Relaxed point defects in Sr10V6O25 (P-6)

Each is one defect in a periodic cell, named by the atoms that it adds and removes. Nearby atoms may have rearranged, and its site needn't be the most stable one. Unless it was free, the lattice is the bulk crystal's, which may come from another functional.

Sr in place of one O atom (O49Sr21V12, charge +2, atomic moments summing to 1.2 μB), loosely relaxed in r2SCAN:
82
Lattice="10.0907 0 0 5.0454 8.7388 0 0 0 14.8254" pbc="T T T"
Sr 8.759 2.531 0.067
O 10.824 4.181 0.108
O 8.305 6.015 0.096
Sr 13.618 6.331 0.07
O 11.151 7.276 0.098
Sr 7.897 8.619 0.066
O 6.965 1.004 1.414
O 2.432 2.193 1.412
O 5.718 5.542 1.411
Sr 5.052 2.918 1.742
Sr 10.087 5.83 2.015
O 9.371 3.068 2.348
O 12.834 6.58 2.347
O 8.07 7.828 2.345
O 4.071 1.422 3.631
O 6.827 2.812 3.634
O 4.239 4.502 3.631
Sr 7.364 0.113 3.734
Sr 1.464 2.303 3.736
V 8.435 3.414 3.75
V 13.007 5.597 3.748
Sr 6.306 6.322 3.729
V 8.831 8.468 3.749
O 11.51 4.735 3.897
O 8.433 5.142 3.896
O 10.325 7.602 3.901
O 9.321 2.671 4.996
O 13.216 6.736 4.993
O 7.739 8.075 4.992
Sr 5.046 2.916 5.51
Sr 10.088 5.823 5.713
O 7.052 0.792 6.027
O 2.213 2.24 6.024
O 5.878 5.698 6.02
O 4.626 1.121 7.289
O 6.814 3.445 7.296
O 3.703 4.177 7.294
V 6.124 0.293 7.371
V 2.239 3.288 7.373
V 6.772 5.157 7.371
Sr 13.936 6.765 7.447
Sr 7.358 8.686 7.449
Sr 8.98 2.024 7.452
O 10.924 4.277 7.455
O 8.332 5.878 7.454
O 11.011 7.321 7.453
O 5.048 8.738 7.822
O 6.913 0.898 8.774
O 2.371 2.299 8.773
O 5.851 5.539 8.771
Sr 5.048 2.912 9.117
Sr 10.086 5.823 9.308
O 9.413 3.191 9.726
O 12.704 6.541 9.721
O 8.167 7.736 9.722
Sr 7.212 0.099 10.995
O 3.958 1.469 11.044
Sr 1.524 2.438 10.994
O 6.847 2.69 11.045
O 4.333 4.582 11.036
Sr 6.399 6.202 10.995
V 8.466 3.307 11.143
V 13.083 5.676 11.141
V 8.725 8.498 11.144
O 11.636 4.795 11.539
O 8.427 5.009 11.522
O 10.212 7.679 11.542
O 9.361 2.324 12.277
O 13.495 6.945 12.265
O 7.413 8.222 12.263
Sr 5.053 2.92 12.782
Sr 5.044 8.737 13.053
Sr 10.083 5.822 13.157
O 5.795 6.366 13.649
O 7.666 0.531 13.66
O 1.68 1.841 13.656
O 4.904 1.076 14.442
O 6.696 3.698 14.469
O 3.527 3.951 14.452
V 6.394 0.249 14.808
V 2.067 3.073 14.811
V 6.673 5.414 14.811

Sr in place of one O atom (O49Sr21V12, charge +4), loosely relaxed in r2SCAN:
82
Lattice="10.0907 0 0 5.0454 8.7388 0 0 0 14.8254" pbc="T T T"
Sr 8.72 2.654 0.041
Sr 13.519 6.223 0.04
Sr 8.032 8.601 0.039
O 10.852 4.18 0.106
O 8.283 5.991 0.101
O 11.135 7.306 0.101
O 7.015 0.965 1.42
O 2.373 2.177 1.422
O 5.745 5.597 1.42
Sr 5.047 2.913 1.76
Sr 10.09 5.827 2.101
O 9.361 3.142 2.308
O 12.782 6.541 2.308
O 8.135 7.8 2.306
O 4.063 1.438 3.584
O 6.817 2.8 3.585
O 4.258 4.504 3.582
V 8.427 3.384 3.741
V 13.038 5.607 3.74
V 8.808 8.49 3.74
Sr 7.356 0.114 3.783
Sr 1.468 2.309 3.784
Sr 6.313 6.317 3.781
O 11.548 4.755 3.985
O 8.435 5.1 3.988
O 10.289 7.623 3.99
O 9.29 2.513 4.921
O 13.36 6.786 4.922
O 7.622 8.179 4.919
Sr 5.044 2.916 5.471
Sr 10.092 5.825 5.761
O 7.131 0.739 6.068
O 2.127 2.196 6.067
O 5.883 5.794 6.062
O 4.62 1.087 7.191
O 6.846 3.455 7.196
O 3.674 4.199 7.196
V 6.121 0.279 7.361
V 2.227 3.298 7.363
V 6.789 5.16 7.358
Sr 8.988 1.991 7.458
O 10.888 4.247 7.494
O 8.327 5.92 7.492
Sr 13.96 6.788 7.456
O 11.053 7.305 7.494
Sr 7.327 8.696 7.456
O 5.05 8.737 8.196
O 6.837 0.954 8.773
O 2.454 2.339 8.774
O 5.843 5.443 8.768
Sr 5.047 2.913 9.047
Sr 10.089 5.824 9.287
O 9.356 3.22 9.729
O 12.707 6.484 9.725
O 8.211 7.766 9.725
Sr 7.228 0.085 10.91
Sr 1.504 2.43 10.912
Sr 6.399 6.224 10.901
O 3.938 1.467 11.036
O 6.855 2.675 11.036
O 4.348 4.599 11.033
V 8.447 3.317 11.152
V 13.086 5.656 11.151
V 8.74 8.506 11.152
O 11.664 4.77 11.59
O 8.393 4.996 11.578
O 10.216 7.712 11.59
O 9.359 2.35 12.275
O 13.479 6.936 12.264
O 7.434 8.207 12.264
Sr 5.047 2.914 12.729
Sr 10.089 0.001 12.933
Sr 10.088 5.822 13.155
O 7.768 0.513 13.71
O 1.603 1.753 13.713
O 5.76 6.47 13.709
O 5.005 1.104 14.417
O 6.631 3.78 14.424
O 3.5 3.852 14.422
V 6.458 0.25 14.811
V 2.033 3.019 14.814
V 6.642 5.468 14.812

Sr in place of one O atom (O49Sr21V12, charge +3, atomic moments summing to 0.3 μB), relaxed in r2SCAN:
82
Lattice="10.0907 0 0 5.0454 8.7388 0 0 0 14.8254" pbc="T T T"
Sr 8.769 2.528 0.099
O 10.842 4.187 0.103
O 8.289 5.998 0.097
Sr 13.606 6.331 0.094
O 11.138 7.295 0.099
Sr 7.897 8.627 0.098
O 6.966 0.982 1.388
O 2.41 2.214 1.389
O 5.76 5.552 1.381
Sr 5.047 2.912 1.746
Sr 10.091 5.828 2.072
O 9.373 3.162 2.338
O 12.759 6.539 2.336
O 8.146 7.781 2.336
O 4.056 1.434 3.596
O 6.824 2.796 3.596
O 4.26 4.514 3.591
Sr 7.377 0.112 3.741
Sr 1.455 2.295 3.743
Sr 6.305 6.335 3.74
V 8.426 3.404 3.757
V 13.023 5.597 3.754
V 8.826 8.48 3.756
O 11.539 4.735 3.989
O 8.421 5.121 3.99
O 10.314 7.624 3.992
O 9.299 2.562 4.949
O 13.321 6.773 4.947
O 7.659 8.147 4.947
Sr 5.045 2.918 5.463
Sr 10.09 5.824 5.762
O 7.136 0.732 6.059
O 2.119 2.196 6.058
O 5.886 5.799 6.052
O 4.629 1.094 7.193
O 6.835 3.459 7.2
O 3.675 4.188 7.198
V 6.129 0.281 7.36
V 2.224 3.289 7.362
V 6.781 5.166 7.359
Sr 8.988 2.005 7.457
O 10.892 4.249 7.498
O 8.325 5.916 7.496
Sr 13.947 6.78 7.455
O 11.049 7.308 7.497
Sr 7.338 8.689 7.457
O 5.048 8.737 8.089
O 6.846 0.946 8.776
O 2.444 2.333 8.776
O 5.842 5.456 8.77
Sr 5.046 2.912 9.063
Sr 10.089 5.824 9.309
O 9.364 3.199 9.742
O 12.72 6.503 9.738
O 8.186 7.767 9.739
Sr 7.246 0.094 10.944
Sr 1.504 2.411 10.944
Sr 6.381 6.233 10.935
O 3.957 1.457 11.035
O 6.852 2.695 11.037
O 4.328 4.585 11.031
V 8.451 3.322 11.164
V 13.078 5.657 11.161
V 8.742 8.499 11.163
O 11.638 4.775 11.557
O 8.408 5.012 11.551
O 10.224 7.688 11.557
O 9.351 2.364 12.3
O 13.467 6.919 12.29
O 7.453 8.205 12.291
Sr 5.044 2.915 12.755
Sr 5.046 8.738 12.998
Sr 10.089 5.825 13.174
O 7.646 0.541 13.63
O 1.693 1.852 13.628
O 5.799 6.33 13.612
O 4.909 1.084 14.425
O 6.696 3.706 14.43
O 3.531 3.946 14.43
V 6.39 0.253 14.782
V 2.071 3.081 14.784
V 6.676 5.404 14.776

Sr in place of one O atom (O49Sr21V12, charge +1, atomic moments summing to 2.2 μB), loosely relaxed in r2SCAN:
82
Lattice="10.0907 0 0 5.0454 8.7388 0 0 0 14.8254" pbc="T T T"
Sr 13.609 6.323 0.048
Sr 8.764 2.528 0.055
O 10.799 4.188 0.096
O 8.312 6.032 0.094
O 11.155 7.259 0.089
Sr 7.898 8.632 0.057
O 6.965 1.03 1.429
O 2.453 2.182 1.431
O 5.71 5.53 1.426
Sr 5.044 2.912 1.716
Sr 10.092 5.827 1.982
O 9.368 3.069 2.35
O 12.836 6.578 2.345
O 8.071 7.827 2.347
O 4.082 1.414 3.647
O 6.827 2.824 3.647
O 4.231 4.499 3.641
Sr 7.358 0.12 3.716
Sr 1.473 2.306 3.718
V 13.003 5.598 3.747
Sr 6.305 6.317 3.719
V 8.436 3.42 3.75
V 8.834 8.462 3.75
O 11.507 4.735 3.898
O 8.435 5.148 3.894
O 10.329 7.595 3.901
O 9.326 2.681 4.999
O 13.21 6.739 4.993
O 7.743 8.066 4.996
Sr 5.045 2.917 5.513
Sr 10.088 5.822 5.711
O 7.047 0.796 6.021
O 2.215 2.242 6.021
O 5.878 5.694 6.017
O 4.627 1.127 7.297
O 6.808 3.444 7.305
O 3.704 4.173 7.302
V 6.126 0.296 7.372
V 2.239 3.285 7.376
O 10.929 4.28 7.449
V 6.77 5.158 7.374
O 8.334 5.87 7.448
O 11.004 7.326 7.443
Sr 8.982 2.03 7.456
Sr 13.925 6.763 7.456
Sr 7.365 8.68 7.456
O 5.049 8.738 7.769
O 6.924 0.89 8.773
O 2.356 2.294 8.775
O 5.853 5.554 8.771
Sr 5.044 2.914 9.144
Sr 10.094 5.826 9.337
O 9.43 3.19 9.715
O 12.692 6.567 9.708
O 8.153 7.715 9.712
Sr 7.206 0.094 11.022
O 3.957 1.476 11.047
Sr 1.534 2.449 11.029
O 6.838 2.683 11.045
O 4.347 4.571 11.045
Sr 6.394 6.193 11.021
V 8.465 3.301 11.129
V 13.091 5.68 11.126
V 8.718 8.497 11.132
O 11.622 4.799 11.512
O 8.429 5.012 11.506
O 10.213 7.671 11.521
O 13.531 6.961 12.243
O 7.388 8.234 12.245
O 9.357 2.299 12.256
Sr 5.045 2.916 12.8
Sr 0 0.001 13.057
Sr 10.091 5.821 13.149
O 7.7 0.514 13.683
O 1.639 1.817 13.68
O 5.798 6.397 13.672
O 4.895 1.08 14.456
O 6.705 3.697 14.472
O 3.538 3.956 14.467
V 6.398 0.245 14.818
V 2.059 3.074 14.822
V 6.678 5.419 14.821

V in place of one O atom (O49Sr20V13, charge +1, atomic moments summing to 1.7 μB), loosely relaxed in r2SCAN:
82
Lattice="10.0907 0 0 5.0454 8.7388 0 0 0 14.8254" pbc="T T T"
V 6.747 5.553 0.038
O 4.812 0.99 0.072
O 8.395 6.181 0.24
Sr 7.663 8.615 0.368
O 7.378 0.765 1.237
O 2.445 2.25 1.444
O 5.609 5.538 1.405
Sr 4.904 3.053 1.724
Sr 10.234 5.578 1.865
O 9.37 2.994 2.201
O 12.837 6.442 2.321
O 7.33 8.276 2.799
O 10.161 7.612 3.3
O 6.793 2.788 3.474
Sr 7.247 0.089 3.644
V 8.422 3.337 3.59
Sr 1.445 2.182 3.702
Sr 6.277 6.174 3.726
O 4.093 1.432 3.763
O 4.237 4.515 3.771
O 8.455 5.066 3.779
V 12.954 5.553 3.783
V 8.757 8.504 3.782
O 11.482 4.652 3.897
O 9.242 2.513 4.837
O 13.004 6.749 5.003
O 8.332 7.898 5.303
Sr 5.065 2.882 5.577
Sr 10.031 5.944 5.603
O 6.816 0.861 5.907
O 2.309 2.211 6.022
O 5.916 5.695 6.066
Sr 9.015 2.063 7.346
V 2.211 3.312 7.332
O 3.656 4.241 7.312
O 10.872 4.266 7.273
V 6.149 0.305 7.391
O 6.783 3.454 7.409
V 6.791 5.171 7.441
O 10.999 7.332 7.402
O 0.081 0.043 7.452
O 8.376 5.81 7.481
Sr 13.928 6.848 7.47
Sr 7.445 8.703 7.507
O 4.686 1.183 7.59
O 7.239 0.709 8.643
O 2.249 2.403 8.794
O 5.893 5.638 8.847
Sr 4.952 3.101 9.203
Sr 10.257 5.783 9.228
O 9.393 3.315 9.681
O 8.393 7.683 9.719
O 12.729 6.598 9.807
O 6.865 2.632 10.85
Sr 7.332 0.09 11.011
O 3.96 1.541 10.962
Sr 1.564 2.434 11.125
V 8.487 3.118 11.097
V 8.671 8.597 11.13
Sr 6.427 6.151 11.158
O 4.489 4.604 11.279
V 13.23 5.762 11.255
O 11.73 4.846 11.586
O 8.41 4.68 11.844
O 9.319 1.792 11.949
O 10.057 7.884 11.851
O 7.106 8.537 11.95
O 14.009 7.253 12.172
V 5.283 8.623 12.849
Sr 5.193 2.75 12.889
Sr 10.105 5.843 13.169
O 7.084 0.894 13.399
O 1.155 1.49 13.939
O 5.965 7.002 13.963
O 3.484 3.855 14.342
O 6.758 3.816 14.468
Sr 8.8 2.421 14.665
V 1.975 2.965 14.735
O 10.726 4.116 14.725
V 6.363 0.222 14.796
Sr 3.632 6.284 14.816
O 11.364 7.232 14.769

V in place of one O atom (O49Sr20V13, charge -1), loosely relaxed in r2SCAN:
82
Lattice="10.0907 0 0 5.0454 8.7388 0 0 0 14.8254" pbc="T T T"
V 6.42 0.271 0.031
O 10.839 4.193 0.024
O 8.356 6.1 0.003
Sr 13.655 6.398 0.044
O 11.037 7.331 0.14
Sr 8.082 8.623 0.269
O 7.11 0.94 1.447
O 2.532 2.181 1.403
O 5.715 5.524 1.352
Sr 5.047 3.007 1.688
Sr 10.079 5.718 1.915
O 9.329 3.159 2.223
O 12.891 6.559 2.366
O 7.932 7.804 2.513
Sr 1.481 2.263 3.628
O 6.765 2.859 3.598
O 4.068 1.384 3.694
V 8.421 3.354 3.672
O 4.201 4.466 3.683
Sr 6.326 6.218 3.668
O 10.432 7.596 3.725
Sr 7.5 0.121 3.765
V 12.959 5.565 3.758
V 8.908 8.415 3.801
O 11.458 4.693 3.858
O 8.479 5.068 3.966
O 9.258 2.339 4.786
O 13.072 6.679 5.055
O 8.113 7.859 5.201
Sr 5.003 2.873 5.538
Sr 10.097 5.958 5.667
O 2.246 2.24 5.977
O 5.84 5.638 5.989
O 6.957 0.799 6.056
O 6.792 3.427 7.321
O 10.834 4.253 7.34
Sr 8.982 2.008 7.367
V 2.161 3.266 7.352
O 3.635 4.154 7.38
V 6.743 5.142 7.354
O 8.3 5.867 7.427
Sr 13.913 6.75 7.443
V 6.136 0.309 7.478
O 4.636 1.15 7.468
O 11.028 7.327 7.528
O 5.046 8.713 7.525
Sr 7.375 8.691 7.463
O 2.173 2.255 8.73
O 5.811 5.548 8.736
O 7.018 0.862 8.83
Sr 5.021 2.954 9.234
Sr 9.981 5.874 9.28
O 9.312 3.047 9.713
O 8.022 7.884 9.748
O 13.111 6.729 9.879
Sr 6.225 6.503 10.908
Sr 1.309 2.221 11.028
O 11.527 4.663 10.971
O 3.892 1.572 11.071
O 6.86 2.696 11.109
V 8.395 3.505 11.082
O 8.3 5.241 11.136
V 12.993 5.573 11.138
Sr 7.497 0.061 11.182
O 4.367 4.634 11.174
V 8.779 8.567 11.171
O 10.297 7.702 11.372
O 9.382 3.089 12.415
O 7.518 8.269 12.404
O 12.74 6.482 12.564
Sr 5.082 2.927 12.823
Sr 10.175 5.754 12.99
V 5.885 8.553 13.297
O 7.611 0.529 13.636
O 5.778 6.694 13.67
O 1.343 1.565 13.837
O 6.79 3.748 14.388
O 3.525 3.95 14.403
O 4.97 1.201 14.577
Sr 8.887 2.411 14.749
V 6.714 5.483 14.716
V 2.058 3.025 14.754

V in place of one O atom (O49Sr20V13, charge -3), loosely relaxed in r2SCAN:
82
Lattice="10.0907 0 0 5.0454 8.7388 0 0 0 14.8254" pbc="T T T"
V 6.261 0.241 0.045
Sr 13.774 6.658 0.011
Sr 7.542 8.731 0.025
O 6.584 3.526 0.064
O 4.739 1.098 0.2
O 7.624 0.602 1.233
O 5.828 5.959 1.279
O 2.296 2.292 1.427
Sr 10.022 5.672 1.828
V 9.142 1.3 1.939
Sr 4.932 2.884 1.897
O 9.341 3.106 1.94
O 8.146 7.786 2.228
O 12.85 6.47 2.343
O 8.36 4.978 3.543
V 8.408 3.101 3.627
Sr 6.32 6.304 3.649
O 4.058 1.327 3.701
O 6.728 2.564 3.705
O 4.314 4.473 3.69
V 12.978 5.464 3.719
V 8.846 8.349 3.688
O 11.525 4.521 3.762
Sr 1.437 2.051 3.854
O 10.303 7.425 3.882
Sr 12.382 8.66 3.868
O 7.723 7.965 4.93
O 9.388 2.928 5.073
O 13.029 6.529 5.059
Sr 9.935 5.49 5.469
Sr 5.091 2.833 5.579
O 5.851 5.558 6
O 7.001 0.808 6.099
O 2.401 2.183 6.067
O 5.074 8.709 7.315
Sr 8.981 1.989 7.352
V 2.282 3.228 7.425
O 10.928 4.172 7.363
V 6.754 5.157 7.392
O 8.305 5.937 7.355
Sr 13.939 6.74 7.423
O 11.131 7.238 7.428
Sr 7.378 8.636 7.41
V 6.177 0.222 7.483
O 4.661 1.036 7.497
O 6.818 3.438 7.451
O 3.735 4.146 7.451
O 7.051 0.793 8.839
O 2.331 2.242 8.82
O 5.861 5.658 8.76
Sr 10.085 5.759 9.097
Sr 5.067 2.896 9.3
O 9.356 2.931 9.651
O 7.654 8.167 9.916
O 13.454 6.805 9.958
O 11.573 4.75 10.812
O 8.305 5.307 10.815
O 10.358 7.609 10.835
V 8.433 3.582 10.939
Sr 1.424 2.276 11.09
O 6.88 2.827 11.141
V 13.058 5.593 11.122
Sr 6.162 6.511 11.061
V 8.863 8.472 11.105
Sr 7.445 0.106 11.178
O 4.108 1.443 11.155
O 4.289 4.47 11.204
O 9.518 3.38 12.281
O 12.765 6.517 12.556
O 8.239 7.856 12.588
Sr 10.152 5.912 12.858
Sr 5.025 2.829 13.022
O 6.972 0.97 13.408
O 5.818 5.787 13.396
O 2.321 2.188 13.461
Sr 8.76 2.624 14.33
O 10.947 4.305 14.701
O 8.352 5.687 14.698
V 2.221 3.258 14.821
O 3.69 4.183 14.824
V 6.676 5.266 14.784
O 11.092 7.267 14.82

V in place of one O atom (O49Sr20V13, charge +2, atomic moments summing to 2.5 μB), loosely relaxed in r2SCAN:
82
Lattice="10.0907 0 0 5.0454 8.7388 0 0 0 14.8254" pbc="T T T"
V 6.727 5.555 0.03
O 4.763 1.012 0.078
O 8.384 6.168 0.26
Sr 7.675 8.588 0.357
O 7.318 0.806 1.238
O 2.337 2.344 1.437
O 5.577 5.506 1.38
Sr 4.942 3.03 1.768
Sr 10.215 5.603 1.917
O 9.342 3.007 2.19
O 12.822 6.419 2.297
O 7.323 8.29 2.768
O 10.158 7.642 3.294
O 6.78 2.789 3.483
V 8.409 3.339 3.596
Sr 7.269 0.091 3.663
O 4.062 1.46 3.728
Sr 6.262 6.188 3.737
Sr 1.415 2.185 3.768
O 4.241 4.506 3.755
O 8.444 5.066 3.796
V 12.961 5.547 3.773
V 8.746 8.526 3.766
O 11.483 4.656 3.918
O 9.226 2.491 4.828
O 13.043 6.755 4.977
O 8.316 7.927 5.284
Sr 5.062 2.874 5.581
Sr 10.029 5.962 5.608
O 6.833 0.854 5.922
O 2.313 2.198 6.032
O 5.91 5.713 6.069
V 2.218 3.313 7.329
O 3.663 4.24 7.299
O 10.871 4.258 7.263
V 6.151 0.301 7.398
Sr 9.014 2.051 7.355
O 6.793 3.46 7.394
V 6.792 5.176 7.432
O 11.019 7.324 7.409
O 0.078 0.036 7.493
O 8.376 5.823 7.475
Sr 13.929 6.839 7.466
Sr 7.442 8.702 7.511
O 4.684 1.173 7.577
O 7.218 0.722 8.667
O 2.271 2.41 8.793
O 5.898 5.629 8.845
Sr 4.97 3.092 9.182
Sr 10.232 5.764 9.19
O 9.46 3.27 9.715
O 8.452 7.664 9.706
O 12.697 6.533 9.833
O 3.969 1.528 10.945
O 6.895 2.633 10.853
Sr 7.293 0.07 11.003
Sr 1.577 2.451 11.087
V 8.52 3.101 11.116
Sr 6.471 6.111 11.133
V 8.668 8.587 11.113
O 4.512 4.598 11.279
V 13.259 5.758 11.284
O 8.455 4.681 11.825
O 11.812 4.834 11.777
O 10.027 7.901 11.909
O 7.084 8.509 11.886
O 9.332 1.787 12.016
O 13.987 7.24 12.189
Sr 5.213 2.713 12.841
V 5.27 8.625 12.805
Sr 10.094 5.851 13.187
O 7.04 0.896 13.404
O 1.4 1.611 13.793
O 5.97 7.007 13.956
O 3.443 3.793 14.275
O 6.753 3.831 14.404
Sr 8.725 2.43 14.674
V 1.983 2.986 14.73
V 6.313 0.233 14.804
O 10.774 4.102 14.801
Sr 13.704 6.293 14.803
O 11.332 7.245 14.791
